Relaxed structures: CsLuScCAs

The Sc and Lu atoms of CsLuScCAs were arranged in different patterns on the sites that they share. All patterns used one cell of 10 atoms with 4 of these sites, and the atoms and the lattice relaxed.

CsLuScCAs (P4mm), relaxed in PBEsol (VASP):
{"group": "P4mm", "cell": {"a": 4.505, "c": 14.886}, "sites": [["As", "1a", 0, 0, 0.1799], ["As", "1a", 0, 0, 0.6699], ["C", "1b", 0.5, 0.5, 0.3106], ["C", "1b", 0.5, 0.5, 0.8223], ["Cs", "1b", 0.5, 0.5, 0.0453], ["Cs", "1b", 0.5, 0.5, 0.5365], ["Lu", "2c", 0, 0.5, 0.7804], ["Sc", "2c", 0, 0.5, 0.2786]]}

CsLuScCAs (Pmm2), relaxed in PBEsol (VASP):
{"group": "Pmm2", "cell": {"a": 4.355, "b": 4.647, "c": 7.432}, "sites": [["As", "1a", 0, 0, 0.6627], ["C", "1d", 0.5, 0.5, 0.3808], ["Cs", "1d", 0.5, 0.5, 0.9288], ["Lu", "1c", 0.5, 0, 0.4386], ["Sc", "1b", 0, 0.5, 0.4654]]}
